Relaxed structures from a DFT study of S at the coincidence interface of Mo(110) with β-Si3N4(0001)

They can include metastable forms and reference structures, such as a clean host or a free molecule. Learned potentials proposed many of the starting structures, and made any amorphous part.

A periodic cell (Mo89N64SSi48), relaxed in r2SCAN with the first 43 atoms held:
202
Lattice="0 7.7175 0 -13.6428 0 0 -1.589 -1.1952 25.0863" pbc="T T T"
Mo -8.42 0.877 0.298
Mo -11.044 1.123 0.42
Mo -5.679 1.087 0.377
Mo -12.134 3.573 0.398
Mo -6.43 3.648 0.365
Mo -1.152 3.65 0.389
Mo -9.145 3.692 0.401
Mo -12.894 6.326 0.419
Mo -1.97 6.362 0.403
Mo -0.095 1.065 0.539
Mo -3.803 3.901 0.468
Mo -4.747 6.328 0.488
Mo -2.956 1.171 0.599
Mo -10.226 6.048 0.669
Mo -7.429 6.262 0.733
N -11.529 1.501 22.033
N -2.222 1.028 22.066
N -6.637 1.457 22.091
Si -14.833 2.458 22.116
N -9.056 4.964 22.099
N -4.761 5.199 22.065
N -13.46 5.405 22.12
Si -10.848 -0.092 22.189
Si -8.401 1.648 22.213
Si -4.013 3.615 22.18
N -2.261 3.849 22.215
Si -1.586 5.47 22.223
Si -7.99 6.339 22.232
N -9.079 0.025 22.329
N -4.514 -0.034 23.431
Si -12.052 2.371 23.426
N -13.751 2.521 23.428
Si -2.784 0.249 23.51
Si -5.623 1.343 23.496
Si -12.49 5.491 23.542
Si -5.175 6.053 23.508
N -11.491 -0.788 23.635
N -8.998 2.539 23.582
N -4.45 2.666 23.573
N -11.335 4.028 23.596
Si -9.538 4.213 23.588
N -6.906 6.341 23.62
N -2.11 6.243 23.74
Mo -10.163 2.345 2.574
Mo -7.421 2.387 2.606
Mo -0.183 4.964 2.597
Mo -11.993 7.503 2.639
Mo -6.509 -0.118 2.721
Mo -12.914 2.38 2.698
Mo -4.715 2.429 2.676
Mo -1.987 2.436 2.656
Mo -11.088 4.897 2.68
Mo -8.318 4.911 2.743
Mo -5.606 4.955 2.725
Mo -2.897 5 2.678
Mo -9.258 7.533 2.684
Mo -3.824 7.546 2.679
Mo -1.085 7.526 2.671
Mo -13.83 1.093 4.879
Mo -11.085 1.074 4.893
Mo -8.368 1.092 4.882
Mo -5.625 1.102 4.894
Mo -2.905 1.101 4.911
Mo -12.008 3.639 4.878
Mo -9.27 3.64 4.887
Mo -6.531 3.655 4.915
Mo -3.804 3.674 4.913
Mo -1.09 3.679 4.9
Mo -12.91 6.229 4.879
Mo -10.185 6.226 4.891
Mo -7.454 6.237 4.925
Mo -4.728 6.238 4.921
Mo -1.998 6.244 4.904
Mo -12.018 -0.205 7.087
Mo -9.281 -0.213 7.122
Mo -3.814 -0.198 7.146
Mo -1.104 -0.2 7.13
Mo -12.934 2.358 7.094
Mo -10.189 2.353 7.101
Mo -7.455 2.372 7.122
Mo -4.722 2.379 7.14
Mo -2.016 2.377 7.13
Mo -13.843 4.926 7.113
Mo -11.106 4.929 7.106
Mo -8.368 4.934 7.108
Mo -6.546 -0.203 7.154
Mo -5.624 4.952 7.152
Mo -2.916 4.959 7.162
Mo -5.655 1.031 9.327
Mo -13.867 1.13 9.333
Mo -11.112 1.072 9.31
Mo -8.37 1.066 9.34
Mo -9.266 3.631 9.314
Mo -6.567 3.669 9.316
Mo -12.949 6.231 9.259
Mo -10.199 6.16 9.323
Mo -2.931 1.061 9.388
Mo -12.012 3.606 9.355
Mo -3.829 3.67 9.41
Mo -1.117 3.655 9.386
Mo -7.473 6.199 9.362
Mo -2.045 6.239 9.417
Mo -4.77 6.218 9.459
Mo -12.012 -0.305 11.334
Mo -9.236 -0.182 11.442
Mo -4.789 2.398 11.402
S -11.175 4.702 11.358
Mo -13.638 4.924 11.413
Mo -1.046 -0.193 11.527
Mo -10.263 2.279 11.545
Mo -7.462 2.404 11.478
Mo -6.528 -0.111 11.642
Mo -12.927 2.231 11.608
Mo -8.418 4.825 11.595
Mo -2.081 2.266 11.735
Mo -5.731 5.027 11.667
Mo -2.871 4.984 11.661
Mo -3.817 -0.084 11.796
N -2.332 0.671 13.122
N -6.767 1.342 13.445
N -11.494 1.574 13.418
N -2.34 3.649 13.371
Si -1.317 6.085 13.443
Si -10.944 -0.119 13.536
Si -4.09 3.529 13.505
N -4.66 5.195 13.495
Si -8.508 1.622 13.592
Si -14.275 3.358 13.589
N -8.903 4.967 13.593
Si -7.954 6.389 13.608
N -9.164 -0.01 13.658
N -13.616 5.006 13.743
N -4.556 0.036 14.693
Si -2.796 0.261 14.797
Si -5.677 1.412 14.834
Si -11.985 2.333 14.906
N -11.303 3.945 14.875
Si -9.549 4.123 14.919
Si -5.215 6.121 14.867
N -13.739 2.517 14.999
N -8.895 2.501 15.022
N -4.597 2.787 14.979
Si -12.402 5.282 14.979
N -6.952 6.351 15.026
N -2.003 6.438 14.977
N -11.454 6.747 14.975
N -2.289 1.095 16.274
N -6.605 1.448 16.345
Si -1.196 2.479 16.335
N -2.252 3.895 16.288
N -4.744 5.297 16.346
Si -10.842 -0.157 16.403
N -9.077 0.018 16.401
N -11.55 1.453 16.359
Si -8.364 1.631 16.42
Si -4.02 3.686 16.36
N -9.072 4.932 16.401
N -13.404 5.333 16.421
Si -1.522 5.503 16.369
Si -8.007 6.33 16.426
N -4.544 0.031 17.73
Si -2.785 0.226 17.737
Si -5.597 1.448 17.771
Si -12.09 2.295 17.781
N -13.864 2.429 17.79
N -4.531 2.856 17.805
N -11.371 3.905 17.812
Si -9.604 4.089 17.825
Si -12.416 5.325 17.845
Si -5.26 6.136 17.788
N -2.03 6.348 17.81
N -8.845 2.494 17.853
N -7.022 6.307 17.862
N -11.354 6.734 17.851
N -2.274 1.041 19.201
N -11.59 1.453 19.221
N -6.586 1.474 19.226
Si -1.217 2.457 19.221
N -2.261 3.878 19.241
N -4.78 5.275 19.228
Si -10.83 -0.139 19.286
N -9.071 0.036 19.322
Si -8.351 1.645 19.291
Si -4.019 3.682 19.255
N -9.089 4.924 19.266
N -13.421 5.361 19.275
Si -1.551 5.492 19.271
Si -8.024 6.331 19.303
Si -2.793 0.195 20.643
Si -12.097 2.328 20.63
N -13.862 2.455 20.647
N -11.354 -0.957 20.741
N -4.555 0.009 20.676
Si -5.601 1.433 20.663
N -8.856 2.489 20.73
N -4.516 2.818 20.69
N -11.379 3.938 20.721
Si -9.601 4.092 20.705
Si -12.424 5.359 20.704
Si -5.273 6.111 20.672
N -7.03 6.318 20.739
N -2.067 6.31 20.729

A slab (Mo90N64SSi48), relaxed in r2SCAN with the first 43 atoms held:
203
Lattice="0 7.7175 0 -13.6428 0 0 0 0 36.51" pbc="T T F"
N -2.222 1.028 15.489
N -11.529 1.501 15.456
N -6.637 1.457 15.515
Si -1.19 2.458 15.539
N -9.056 4.964 15.523
N -4.761 5.199 15.489
N -13.46 5.405 15.544
Si -8.401 1.648 15.637
Si -4.013 3.615 15.604
N -2.261 3.849 15.639
Si -1.586 5.47 15.646
Si -10.848 7.625 15.613
Si -7.99 6.339 15.655
N -9.079 0.025 15.752
Si -12.052 2.371 16.849
Si -2.784 0.249 16.934
Si -5.623 1.343 16.92
N -0.108 2.521 16.851
Si -5.175 6.053 16.932
N -4.514 7.683 16.855
N -8.998 2.539 17.006
N -4.45 2.666 16.996
N -11.335 4.028 17.02
Si -9.538 4.213 17.011
Si -12.49 5.491 16.966
N -6.906 6.341 17.044
N -11.491 6.929 17.059
N -2.11 6.243 17.164
Mo -10.009 7.399 18.808
Mo -0.08 2.378 18.908
Mo -10.734 2.497 18.911
Mo -8.019 2.453 18.875
Mo -2.741 2.455 18.899
Mo -0.84 5.131 18.929
Mo -3.559 5.167 18.913
Mo -12.633 7.645 18.93
Mo -7.268 7.608 18.887
Mo -5.392 2.706 18.978
Mo -6.336 5.132 18.998
Mo -1.684 7.586 19.049
Mo -4.545 7.692 19.109
Mo -11.815 4.852 19.179
Mo -9.018 5.067 19.243
N -2.411 3.794 6.496
N -9.099 0.029 6.713
N -1.873 0.23 6.809
N -11.558 1.438 6.895
N -6.641 1.445 6.903
N -9.151 4.947 6.907
N -4.888 5.223 6.892
Si -10.787 0.059 7.145
Si -8.218 1.483 7.145
Si -3.954 3.922 7.078
N -0.086 5.214 7.129
Si -8.27 6.264 7.15
Si -1.348 6.433 7.174
Si -0.993 3.718 7.252
N -4.594 0.026 8.236
Si -5.61 1.453 8.236
Si -12.1 2.283 8.239
Si -5.301 6.111 8.23
Si -2.849 0.131 8.269
N -0.218 2.625 8.312
N -4.471 2.808 8.322
N -11.401 3.899 8.256
Si -9.633 4.082 8.262
N -11.387 6.699 8.35
N -8.933 2.447 8.364
Si -12.442 5.278 8.379
N -7.088 6.366 8.372
N -2.233 6.223 8.601
N -2.277 1.004 9.722
Si -1.247 2.401 9.744
N -2.271 3.824 9.748
N -9.125 0.025 9.76
N -11.676 1.431 9.753
N -6.597 1.494 9.769
Si -8.354 1.641 9.827
Si -4.068 3.679 9.781
N -9.122 4.884 9.785
N -4.857 5.258 9.765
N -13.419 5.354 9.848
Si -8.071 6.301 9.833
Si -10.896 7.575 9.832
Si -1.565 5.426 9.913
N -4.567 0.004 11.194
Si -2.807 0.184 11.187
Si -5.607 1.429 11.198
Si -12.132 2.286 11.191
N -0.252 2.418 11.191
N -4.537 2.831 11.228
N -11.397 3.889 11.229
Si -9.634 4.071 11.231
Si -5.298 6.115 11.199
N -8.873 2.477 11.256
Si -12.432 5.311 11.273
N -7.071 6.307 11.255
N -2.06 6.304 11.318
N -11.371 6.725 11.268
N -2.283 1.023 12.634
N -11.609 1.448 12.632
Si -1.236 2.44 12.641
N -4.817 5.254 12.648
N -9.09 0.032 12.725
N -6.601 1.466 12.653
Si -8.361 1.639 12.706
Si -4.038 3.67 12.676
N -2.274 3.861 12.685
N -9.107 4.912 12.673
N -13.427 5.346 12.71
Si -1.56 5.468 12.746
Si -8.046 6.323 12.715
Si -10.847 7.578 12.706
Si -12.103 2.324 14.05
N -4.565 0 14.108
Si -2.805 0.191 14.077
Si -5.609 1.426 14.087
N -8.862 2.483 14.147
N -0.224 2.45 14.062
N -4.523 2.81 14.117
N -11.38 3.932 14.144
Si -9.604 4.088 14.126
Si -12.423 5.352 14.132
Si -5.284 6.102 14.091
N -7.044 6.315 14.15
N -2.078 6.306 14.178
N -11.358 6.758 14.162
Mo -11.741 1.157 21.086
Mo -9.005 1.201 21.11
Mo -1.759 3.776 21.105
Mo -13.569 6.317 21.146
Mo -6.293 1.242 21.182
Mo -3.563 1.245 21.16
Mo -0.847 1.193 21.209
Mo -12.668 3.709 21.193
Mo -7.19 3.77 21.233
Mo -4.473 3.814 21.184
Mo -10.841 6.347 21.19
Mo -2.661 6.339 21.18
Mo -8.092 6.414 21.231
Mo -5.404 6.36 21.187
Mo -9.903 3.727 21.252
Mo -13.575 2.464 23.392
Mo -10.838 2.469 23.405
Mo -8.105 2.482 23.419
Mo -5.373 2.492 23.408
Mo -2.655 2.497 23.405
Mo -11.759 5.055 23.409
Mo -9.029 5.063 23.433
Mo -6.296 5.059 23.417
Mo -3.566 5.066 23.399
Mo -0.835 5.051 23.395
Mo -12.656 7.618 23.407
Mo -9.94 7.636 23.395
Mo -7.206 7.643 23.402
Mo -4.472 7.64 23.414
Mo -1.749 7.629 23.389
Mo -11.753 1.195 25.612
Mo -9.026 1.2 25.647
Mo -6.294 1.207 25.642
Mo -3.561 1.2 25.631
Mo -0.833 1.198 25.629
Mo -12.662 3.767 25.632
Mo -9.934 3.772 25.638
Mo -7.204 3.776 25.648
Mo -4.473 3.777 25.642
Mo -1.75 3.774 25.619
Mo -13.574 6.34 25.633
Mo -10.841 6.346 25.643
Mo -8.109 6.346 25.637
Mo -2.65 6.343 25.637
Mo -5.382 6.352 25.639
Mo -13.59 2.453 27.826
Mo -9.916 7.662 27.834
Mo -10.855 2.499 27.891
Mo -8.124 2.509 27.89
Mo -5.385 2.483 27.881
Mo -2.656 2.48 27.87
Mo -0.827 5.048 27.892
Mo -11.754 5.058 27.87
Mo -9.032 5.07 27.899
Mo -6.293 5.064 27.879
Mo -3.565 5.052 27.872
Mo -12.651 7.62 27.886
Mo -7.2 7.637 27.878
Mo -4.471 7.631 27.88
Mo -1.74 7.607 27.885
Mo -11.757 1.201 29.995
Mo -9.035 1.221 29.984
Mo -6.288 1.202 30.003
Mo -3.567 1.196 30.005
Mo -0.828 1.18 29.982
Mo -12.719 3.697 30.018
Mo -7.215 3.789 30.009
Mo -4.478 3.773 30.002
Mo -1.759 3.763 29.994
Mo -5.374 6.343 30.001
Mo -2.64 6.33 30.006
Mo -10.784 6.42 30.021
Mo -8.1 6.352 30.002
Mo -9.947 3.788 30.082
Mo -13.561 6.325 30.082
S -11.778 5.076 31.723

A slab (Mo90N64SSi48), relaxed in r2SCAN with the first 43 atoms held:
203
Lattice="0 7.7175 0 -13.6428 0 0 0 0 36.51" pbc="T T F"
N -2.222 1.028 15.489
N -11.529 1.501 15.456
N -6.637 1.457 15.515
Si -1.19 2.458 15.539
N -9.056 4.964 15.523
N -4.761 5.199 15.489
N -13.46 5.405 15.544
Si -8.401 1.648 15.637
Si -4.013 3.615 15.604
N -2.261 3.849 15.639
Si -1.586 5.47 15.646
Si -10.848 7.625 15.613
Si -7.99 6.339 15.655
N -9.079 0.025 15.752
Si -12.052 2.371 16.849
Si -2.784 0.249 16.934
Si -5.623 1.343 16.92
N -0.108 2.521 16.851
Si -5.175 6.053 16.932
N -4.514 7.683 16.855
N -8.998 2.539 17.006
N -4.45 2.666 16.996
N -11.335 4.028 17.02
Si -9.538 4.213 17.011
Si -12.49 5.491 16.966
N -6.906 6.341 17.044
N -11.491 6.929 17.059
N -2.11 6.243 17.164
Mo -10.009 7.399 18.808
Mo -0.08 2.378 18.908
Mo -10.734 2.497 18.911
Mo -8.019 2.453 18.875
Mo -2.741 2.455 18.899
Mo -0.84 5.131 18.929
Mo -3.559 5.167 18.913
Mo -12.633 7.645 18.93
Mo -7.268 7.608 18.887
Mo -5.392 2.706 18.978
Mo -6.336 5.132 18.998
Mo -1.684 7.586 19.049
Mo -4.545 7.692 19.109
Mo -11.815 4.852 19.179
Mo -9.018 5.067 19.243
S -1.789 1.516 5.854
N -2.362 4.361 6.607
N -9.103 0.032 6.713
N -1.839 0.095 6.862
N -11.575 1.426 6.902
N -6.636 1.471 6.891
N -9.141 4.941 6.917
N -4.967 5.344 6.857
Si -0.94 3.388 6.971
Si -10.803 0.046 7.148
Si -8.216 1.482 7.145
Si -3.987 4.09 7.078
N -0.054 5.047 7.064
Si -1.552 5.966 7.051
Si -8.28 6.27 7.159
N -4.569 0.079 8.242
Si -5.593 1.51 8.212
Si -5.338 6.179 8.246
Si -12.114 2.26 8.262
N -4.429 2.886 8.26
N -11.395 3.868 8.269
Si -9.641 4.075 8.268
Si -12.474 5.226 8.325
N -11.394 6.669 8.339
Si -2.825 0.11 8.353
N -8.928 2.444 8.362
N -0.227 2.582 8.354
N -7.105 6.404 8.388
N -2.22 6.243 8.595
N -2.278 1.028 9.745
N -9.131 0.025 9.765
N -11.675 1.412 9.767
N -6.582 1.529 9.75
Si -8.354 1.643 9.823
Si -1.238 2.436 9.761
Si -4.048 3.714 9.779
N -2.279 3.844 9.785
N -9.119 4.882 9.788
N -13.419 5.342 9.828
N -4.862 5.288 9.752
Si -8.085 6.307 9.845
Si -10.907 7.554 9.825
Si -1.548 5.43 9.903
N -4.567 0.017 11.197
Si -2.806 0.193 11.207
Si -5.606 1.446 11.191
Si -12.131 2.278 11.196
N -0.249 2.425 11.21
N -4.541 2.85 11.211
N -11.396 3.881 11.23
Si -9.636 4.069 11.232
Si -5.301 6.129 11.203
N -8.87 2.476 11.255
Si -12.434 5.303 11.255
N -7.073 6.315 11.259
N -2.051 6.316 11.31
N -11.369 6.712 11.268
N -2.287 1.033 12.645
N -11.609 1.443 12.637
N -6.6 1.471 12.646
N -4.815 5.261 12.644
N -9.09 0.03 12.726
Si -8.363 1.638 12.705
Si -1.234 2.449 12.651
Si -4.035 3.676 12.672
N -2.275 3.867 12.694
N -9.105 4.91 12.674
N -13.426 5.344 12.702
Si -1.557 5.474 12.741
Si -8.048 6.323 12.719
Si -10.849 7.572 12.704
N -4.566 0.002 14.109
Si -2.806 0.192 14.082
Si -5.61 1.428 14.084
Si -12.102 2.323 14.05
N -8.862 2.483 14.147
N -0.222 2.452 14.068
N -4.526 2.814 14.112
N -11.38 3.931 14.144
Si -9.605 4.088 14.126
Si -12.424 5.351 14.127
Si -5.284 6.104 14.092
N -7.044 6.315 14.152
N -2.076 6.308 14.176
N -11.357 6.755 14.163
Mo -11.74 1.158 21.085
Mo -9.004 1.202 21.109
Mo -1.758 3.776 21.105
Mo -13.567 6.318 21.148
Mo -6.293 1.241 21.183
Mo -3.562 1.245 21.162
Mo -0.847 1.193 21.208
Mo -12.668 3.71 21.193
Mo -7.189 3.77 21.232
Mo -4.474 3.814 21.184
Mo -10.84 6.347 21.191
Mo -2.661 6.339 21.179
Mo -8.093 6.414 21.231
Mo -5.403 6.361 21.187
Mo -9.902 3.726 21.252
Mo -13.572 2.466 23.394
Mo -10.838 2.469 23.404
Mo -8.105 2.48 23.422
Mo -5.371 2.494 23.407
Mo -2.654 2.499 23.402
Mo -11.757 5.056 23.41
Mo -9.028 5.065 23.43
Mo -6.298 5.06 23.419
Mo -3.563 5.068 23.401
Mo -0.834 5.052 23.394
Mo -12.653 7.619 23.407
Mo -9.942 7.637 23.399
Mo -7.204 7.643 23.4
Mo -4.471 7.641 23.413
Mo -1.746 7.633 23.392
Mo -11.752 1.197 25.629
Mo -9.021 1.201 25.642
Mo -6.292 1.206 25.641
Mo -3.56 1.204 25.629
Mo -0.834 1.202 25.624
Mo -12.659 3.77 25.632
Mo -9.933 3.771 25.634
Mo -7.2 3.776 25.643
Mo -4.471 3.778 25.641
Mo -1.743 3.773 25.627
Mo -13.572 6.345 25.63
Mo -10.841 6.347 25.643
Mo -2.651 6.347 25.633
Mo -8.114 6.351 25.645
Mo -5.381 6.355 25.639
Mo -13.569 2.487 27.871
Mo -10.842 2.49 27.879
Mo -8.114 2.489 27.88
Mo -5.379 2.487 27.879
Mo -2.651 2.487 27.873
Mo -11.752 5.059 27.874
Mo -9.021 5.064 27.883
Mo -6.291 5.06 27.88
Mo -3.562 5.06 27.875
Mo -0.834 5.06 27.875
Mo -12.661 7.634 27.875
Mo -9.935 7.633 27.878
Mo -7.202 7.635 27.881
Mo -4.473 7.631 27.877
Mo -1.746 7.632 27.874
Mo -11.754 1.203 30.003
Mo -9.023 1.204 30.006
Mo -6.291 1.201 30.003
Mo -3.559 1.203 30.005
Mo -0.835 1.204 30.003
Mo -12.658 3.776 30.005
Mo -9.935 3.774 30.005
Mo -7.2 3.776 30.004
Mo -4.468 3.775 30.003
Mo -1.74 3.776 29.999
Mo -13.57 6.346 30.002
Mo -10.842 6.35 30.007
Mo -8.115 6.346 30.005
Mo -5.381 6.348 30.004
Mo -2.653 6.349 30.001

A slab (Mo89N64SSi48), relaxed in r2SCAN with the first 43 atoms held:
202
Lattice="0 7.7175 0 -13.6428 0 0 0 0 36.51" pbc="T T F"
N -2.222 1.028 15.489
N -11.529 1.501 15.456
N -6.637 1.457 15.515
Si -1.19 2.458 15.539
N -9.056 4.964 15.523
N -4.761 5.199 15.489
N -13.46 5.405 15.544
Si -8.401 1.648 15.637
Si -4.013 3.615 15.604
N -2.261 3.849 15.639
Si -1.586 5.47 15.646
Si -10.848 7.625 15.613
Si -7.99 6.339 15.655
N -9.079 0.025 15.752
Si -12.052 2.371 16.849
Si -2.784 0.249 16.934
Si -5.623 1.343 16.92
N -0.108 2.521 16.851
Si -5.175 6.053 16.932
N -4.514 7.683 16.855
N -8.998 2.539 17.006
N -4.45 2.666 16.996
N -11.335 4.028 17.02
Si -9.538 4.213 17.011
Si -12.49 5.491 16.966
N -6.906 6.341 17.044
N -11.491 6.929 17.059
N -2.11 6.243 17.164
Mo -10.009 7.399 18.808
Mo -0.08 2.378 18.908
Mo -10.734 2.497 18.911
Mo -8.019 2.453 18.875
Mo -2.741 2.455 18.899
Mo -0.84 5.131 18.929
Mo -3.559 5.167 18.913
Mo -12.633 7.645 18.93
Mo -7.268 7.608 18.887
Mo -5.392 2.706 18.978
Mo -6.336 5.132 18.998
Mo -1.684 7.586 19.049
Mo -4.545 7.692 19.109
Mo -11.815 4.852 19.179
Mo -9.018 5.067 19.243
N -2.41 3.803 6.497
N -9.098 0.029 6.713
N -1.876 0.227 6.807
N -11.558 1.438 6.895
N -6.641 1.446 6.903
N -9.151 4.947 6.907
N -4.889 5.224 6.892
Si -10.787 0.059 7.145
Si -8.218 1.483 7.145
Si -3.954 3.923 7.078
N -0.086 5.213 7.13
Si -8.27 6.264 7.15
Si -1.352 6.429 7.172
Si -0.991 3.718 7.252
N -4.594 0.026 8.236
Si -5.61 1.453 8.236
Si -12.1 2.283 8.239
Si -5.301 6.112 8.23
Si -2.849 0.13 8.268
N -0.218 2.623 8.311
N -4.47 2.808 8.321
N -11.401 3.899 8.256
Si -9.633 4.082 8.262
N -11.387 6.699 8.35
N -8.933 2.447 8.363
Si -12.441 5.279 8.379
N -7.088 6.367 8.372
N -2.234 6.223 8.601
N -2.277 1.004 9.722
Si -1.247 2.4 9.744
N -2.271 3.824 9.748
N -9.125 0.025 9.76
N -11.676 1.431 9.753
N -6.597 1.495 9.769
Si -8.353 1.641 9.827
Si -4.068 3.679 9.781
N -9.122 4.884 9.785
N -4.857 5.258 9.765
N -13.419 5.354 9.848
Si -8.071 6.301 9.833
Si -10.896 7.575 9.832
Si -1.565 5.426 9.913
N -4.567 0.004 11.194
Si -2.807 0.184 11.187
Si -5.607 1.429 11.198
Si -12.132 2.286 11.191
N -0.252 2.417 11.191
N -4.537 2.831 11.228
N -11.397 3.889 11.229
Si -9.633 4.071 11.231
Si -5.298 6.115 11.199
N -8.873 2.477 11.256
Si -12.432 5.311 11.272
N -7.071 6.308 11.255
N -2.06 6.304 11.318
N -11.371 6.725 11.268
N -2.283 1.023 12.634
N -11.609 1.448 12.632
Si -1.236 2.44 12.641
N -4.817 5.254 12.647
N -9.09 0.032 12.725
N -6.601 1.466 12.653
Si -8.361 1.639 12.706
Si -4.037 3.67 12.676
N -2.274 3.861 12.685
N -9.107 4.912 12.673
N -13.427 5.346 12.71
Si -1.56 5.468 12.746
Si -8.046 6.323 12.715
Si -10.847 7.578 12.706
Si -12.103 2.324 14.049
N -4.565 0 14.108
Si -2.805 0.191 14.077
Si -5.608 1.426 14.087
N -0.224 2.45 14.062
N -8.862 2.483 14.147
N -4.523 2.81 14.117
N -11.38 3.932 14.144
Si -9.604 4.088 14.126
Si -12.423 5.352 14.132
Si -5.284 6.102 14.091
N -7.044 6.315 14.15
N -2.078 6.306 14.178
N -11.358 6.758 14.162
Mo -11.744 1.157 21.085
Mo -9.007 1.2 21.113
Mo -1.758 3.776 21.105
Mo -13.567 6.317 21.146
Mo -6.295 1.243 21.183
Mo -3.564 1.249 21.157
Mo -0.847 1.193 21.208
Mo -12.668 3.71 21.193
Mo -7.19 3.77 21.232
Mo -4.473 3.816 21.185
Mo -10.842 6.346 21.191
Mo -2.659 6.341 21.182
Mo -8.093 6.413 21.228
Mo -5.404 6.361 21.184
Mo -9.9 3.725 21.253
Mo -13.571 2.464 23.397
Mo -10.842 2.469 23.402
Mo -8.107 2.479 23.424
Mo -5.374 2.491 23.405
Mo -2.654 2.493 23.404
Mo -0.835 5.048 23.391
Mo -11.76 5.051 23.411
Mo -9.033 5.067 23.434
Mo -6.301 5.059 23.419
Mo -3.568 5.062 23.395
Mo -12.655 7.618 23.41
Mo -9.941 7.638 23.391
Mo -7.205 7.642 23.396
Mo -4.475 7.639 23.41
Mo -1.752 7.627 23.384
Mo -11.745 1.188 25.622
Mo -9.029 1.2 25.637
Mo -6.295 1.208 25.638
Mo -3.565 1.207 25.623
Mo -0.827 1.213 25.63
Mo -12.659 3.771 25.633
Mo -9.93 3.769 25.629
Mo -7.201 3.775 25.639
Mo -4.473 3.777 25.64
Mo -1.751 3.774 25.62
Mo -13.571 6.342 25.62
Mo -8.118 6.351 25.646
Mo -5.384 6.353 25.632
Mo -2.648 6.351 25.629
Mo -10.852 6.335 25.655
Mo -13.583 2.461 27.825
Mo -1.768 7.595 27.831
Mo -10.872 2.51 27.88
Mo -8.121 2.489 27.869
Mo -5.381 2.491 27.885
Mo -2.642 2.472 27.884
Mo -3.566 5.046 27.866
Mo -0.81 5.034 27.871
Mo -11.748 5.065 27.876
Mo -9.026 5.061 27.882
Mo -6.296 5.058 27.884
Mo -12.68 7.633 27.879
Mo -9.946 7.636 27.883
Mo -7.204 7.638 27.876
Mo -4.479 7.628 27.869
Mo -0.862 1.107 29.995
Mo -9.037 1.235 30
Mo -6.306 1.226 29.995
Mo -3.566 1.189 29.983
Mo -11.746 1.284 30
Mo -9.882 3.788 29.987
Mo -7.238 3.793 30.005
Mo -4.434 3.776 30.001
Mo -1.704 3.787 30.002
Mo -5.372 6.326 29.999
Mo -2.644 6.334 29.969
Mo -13.575 6.363 29.956
Mo -10.815 6.424 29.951
Mo -8.096 6.376 29.998
S -13.352 2.823 31.195
